Relaxed crystal structures

IrB (P-6m2), relaxed in PBE:
{"group": "P-6m2", "cell": {"a": 3.047, "c": 2.712}, "sites": [["Ir", "1a", 0, 0, 0], ["B", "1d", "1/3", "2/3", 0.5]]}

LaIr5B4 (P2/m), relaxed in PBE:
{"group": "P2/m", "cell": {"a": 5.544, "b": 3.197, "c": 7.451, "beta": 102.27}, "sites": [["La", "1a", 0, 0, 0], ["Ir", "1e", 0.5, 0.5, 0], ["Ir", "2n", 0.3233, 0.5, 0.3187], ["Ir", "2n", 0.8223, 0.5, 0.3433], ["B", "2m", 0.5487, 0, 0.214], ["B", "2m", 0.1261, 0, 0.4281]]}

LaIr4B4 (P42/nmc), relaxed in PBE:
{"group": "P4_2/nmc", "origin": 1, "cell": {"a": 5.451, "c": 7.575}, "sites": [["La", "2b", 0, 0, 0.5], ["Ir", "8g", 0, 0.2492, 0.1404], ["B", "8g", 0, 0.3282, 0.8417]]}

La2Ir8B7 (P1), relaxed in PBE:
{"group": "P1", "cell": {"a": 7.65, "b": 7.722, "c": 3.957, "alpha": 90.07, "beta": 89.68, "gamma": 89.57}, "sites": [["La", "1a", 0.25, 0.25, 0.75], ["La", "1a", 0.74, 0.7703, 0.3273], ["Ir", "1a", 0.5937, 0.1585, 0.2222], ["Ir", "1a", 0.9036, 0.3715, 0.2085], ["Ir", "1a", 0.8516, 0.1062, 0.718], ["Ir", "1a", 0.6358, 0.422, 0.7133], ["Ir", "1a", 0.3912, 0.8759, 0.9329], ["Ir", "1a", 0.091, 0.6522, 0.9243], ["Ir", "1a", 0.1311, 0.9093, 0.4253], ["Ir", "1a", 0.3539, 0.6116, 0.4264], ["B", "1a", 0.5693, 0.0443, 0.7166], ["B", "1a", 0.9039, 0.4834, 0.7107], ["B", "1a", 0.9674, 0.1033, 0.2155], ["B", "1a", 0.516, 0.4189, 0.2093], ["B", "1a", 0.0831, 0.546, 0.4251], ["B", "1a", 0.0301, 0.9248, 0.9292], ["B", "1a", 0.4679, 0.6131, 0.9248]]}
